Relaxed structures: P4/mmm FePt(100) on P42/mnm MoO2(100)

4 cells of FePt(100) on 3 of MoO2(100), with [010] along [001]; the film is strained by −0.7% and −0.8% in the plane and +0.8% along its normal. The learned potential PET-MAD placed the film on the substrate, for up to three pairs of terminations. DFT then relaxed up to 6 Å on each side of the interface, with the rest of the substrate held and the rest of the film rigid, and the same atoms of each slab alone.

The strained slab of P4/mmm FePt(100) alone (20 Fe and 20 Pt atoms), relaxed in r2SCAN+rVV10:
40
Lattice="2.7057 0 0 0 14.7359 0 0 0 25.6" pbc="T T F"
Fe 1.356 2.876 6.867
Fe 1.356 6.56 6.867
Fe 1.356 10.244 6.867
Fe 1.356 13.928 6.867
Pt 0.003 1.034 7.958
Pt 0.003 4.718 7.958
Pt 0.003 8.402 7.958
Pt 0.003 12.086 7.958
Fe 1.355 2.876 9.357
Fe 1.355 6.56 9.357
Fe 1.355 10.244 9.357
Fe 1.355 13.928 9.357
Pt 0.002 1.034 10.75
Pt 0.002 4.718 10.75
Pt 0.002 8.402 10.75
Pt 0.002 12.086 10.75
Fe 1.355 2.876 12.113
Fe 1.355 6.56 12.113
Fe 1.355 10.244 12.113
Fe 1.355 13.928 12.113
Pt 0.002 1.034 13.487
Pt 0.002 4.718 13.487
Pt 0.002 8.402 13.487
Pt 0.002 12.086 13.487
Fe 1.355 2.876 14.862
Fe 1.355 6.56 14.862
Fe 1.355 10.244 14.862
Fe 1.355 13.928 14.862
Pt 0.002 1.034 16.237
Pt 0.002 4.718 16.237
Pt 0.002 8.402 16.237
Pt 0.002 12.086 16.237
Fe 1.355 2.876 17.611
Fe 1.355 6.56 17.611
Fe 1.355 10.244 17.611
Fe 1.355 13.928 17.611
Pt 0.002 1.034 18.986
Pt 0.002 4.718 18.986
Pt 0.002 8.402 18.986
Pt 0.002 12.086 18.986
